Relaxed structures from a DFT study of these cases:
- solid Ru(C9H12)(C6H10)(CO) (C9H12 has SMILES C1=CC2CC=CC(C1)C2, C6H10 has SMILES C=C(C)C(=C)C); molecular crystal, 2 formula units per primitive cell
- gaseous Ru(C9H12)(C6H10)(CO) (C9H12 has SMILES C1=CC2CC=CC(C1)C2, C6H10 has SMILES C=C(C)C(=C)C); 2 formula units per primitive cell

They can include metastable forms, forms that only their symmetry keeps from distorting, and reference structures, such as a clean host or a free molecule. Many lattices were held, and may come from another functional.

The crystal (Ru(C9H12)(C6H10)(CO)), relaxed in rev-vdW-DF2 with the lattice free:
{"group": "P-1", "cell": {"a": 7.347, "b": 8.475, "c": 11.792, "alpha": 99.29, "beta": 100.43, "gamma": 108.52}, "sites": [["C", "2i", 0.0177, 0.026, 0.743], ["C", "2i", 0.0483, 0.18, 0.8399], ["C", "2i", 0.081, 0.4361, 0.6813], ["C", "2i", 0.0815, 0.5447, 0.7893], ["C", "2i", 0.0856, 0.8278, 0.0877], ["C", "2i", 0.1016, 0.6396, 0.4069], ["C", "2i", 0.1229, 0.7625, 0.5201], ["C", "2i", 0.2043, 0.082, 0.2926], ["C", "2i", 0.256, 0.1432, 0.1831], ["C", "2i", 0.2622, 0.9899, 0.0968], ["C", "2i", 0.2656, 0.405, 0.6646], ["C", "2i", 0.2674, 0.5871, 0.1288], ["C", "2i", 0.2678, 0.5977, 0.3803], ["C", "2i", 0.3222, 0.9708, 0.3308], ["C", "2i", 0.4431, 0.9179, 0.264], ["C", "2i", 0.4573, 0.9661, 0.1468], ["H", "2i", 0.0173, 0.6444, 0.7831], ["H", "2i", 0.0353, 0.7323, 0.0034], ["H", "2i", 0.0479, 0.6921, 0.5796], ["H", "2i", 0.0574, 0.8601, 0.5056], ["H", "2i", 0.0687, 0.0668, 0.6665], ["H", "2i", 0.1058, 0.9495, 0.7743], ["H", "2i", 0.1437, 0.1915, 0.1422], ["H", "2i", 0.1984, 0.2758, 0.874], ["H", "2i", 0.2141, 0.5839, 0.8625], ["H", "2i", 0.2364, 0.1922, 0.3675], ["H", "2i", 0.2366, 0.2786, 0.608], ["H", "2i", 0.2497, 0.4636, 0.3475], ["H", "2i", 0.2577, 0.0155, 0.0076], ["H", "2i", 0.2797, 0.8282, 0.5676], ["H", "2i", 0.3455, 0.5014, 0.6205], ["H", "2i", 0.3554, 0.9747, 0.4259], ["H", "2i", 0.3663, 0.4204, 0.7502], ["H", "2i", 0.4008, 0.2488, 0.206], ["H", "2i", 0.4125, 0.6729, 0.4421], ["H", "2i", 0.4161, 0.9128, 0.8403], ["H", "2i", 0.4341, 0.1133, 0.6899], ["H", "2i", 0.4828, 0.8669, 0.0855], ["O", "2i", 0.3376, 0.5141, 0.0672], ["Ru", "2i", 0.1599, 0.6979, 0.2355]]}

A free molecule (16 C, 22 H, 1 O and 1 Ru atoms), relaxed in rev-vdW-DF2:
40
pbc="F F F"
H -2.224 0.114 -2.195
H -1.765 -0.755 -3.675
H -0.911 0.732 -3.233
H -2.806 -1.421 -0.852
H -2.211 -2.683 0.261
H -2.514 -3.067 -1.442
H -0.814 2.269 2.956
H 0.214 3.37 2.012
H 3.055 1.274 1.329
H 2.347 2.899 1.341
H -2.286 0.292 0.331
H -2.348 0.801 2.027
H -1.584 2.684 0.495
H 1.49 1.475 3.268
H 1.342 0.044 -2.943
H 1.707 -1.691 -2.499
H 1.183 -3.105 -1.066
H 0.114 -3.29 0.403
H 2.132 1.753 -1.025
H -0.999 -1.435 1.779
H -0.293 1.748 -1.326
H 1.208 -0.816 2.571
O 3.634 -1.391 0.424
C 2.547 -1.025 0.209
C -1.368 -0.179 -2.82
C -2.133 -2.285 -0.761
C -0.136 2.327 2.088
C 2.109 1.825 1.21
C -1.66 0.618 1.176
C -0.886 1.893 0.823
C 1.067 1.391 2.252
C 1.07 -0.819 -2.324
C 0.384 -2.67 -0.459
C 1.498 1.571 -0.152
C -0.627 -0.437 1.523
C 0.096 1.584 -0.316
C 0.647 -0.065 2.008
C -0.344 -1.005 -2.089
C -0.704 -1.98 -1.115
Ru 0.768 -0.548 -0.197
